Relaxed structures: CrFe2Si

In CrFe2Si, a fraction x of the Cr atoms was replaced by Mo. Every composition used one cell of 12 atoms with 3 of these sites, and the atoms and the lattice relaxed.

Cr2MoFe6Si3 (Immm), spin-polarized, relaxed in r2SCAN:
{"group": "Immm", "cell": {"a": 3.991, "b": 5.615, "c": 11.951}, "sites": [["Cr", "4i", 0, 0, 0.3348], ["Fe", "4h", 0, 0.249, 0.5], ["Fe", "8l", 0, 0.2511, 0.1691], ["Mo", "2a", 0, 0, 0], ["Si", "2d", 0, 0.5, 0], ["Si", "4j", 0, 0.5, 0.3318]]}

MoFe2Si (I4/mmm), spin-polarized, relaxed in PBEsol:
{"group": "I4/mmm", "cell": {"a": 4.046, "c": 5.717}, "sites": [["Fe", "4d", 0, 0.5, 0.25], ["Mo", "2a", 0, 0, 0], ["Si", "2b", 0, 0, 0.5]]}

MoFe2Si (started in I4/mmm), spin-polarized, relaxed in r2SCAN:
{"group": "Fm-3m", "cell": {"a": 5.757}, "sites": [["Fe", "8c", 0.25, 0.25, 0.25], ["Mo", "4a", 0, 0, 0], ["Si", "4b", 0, 0, 0.5]]}
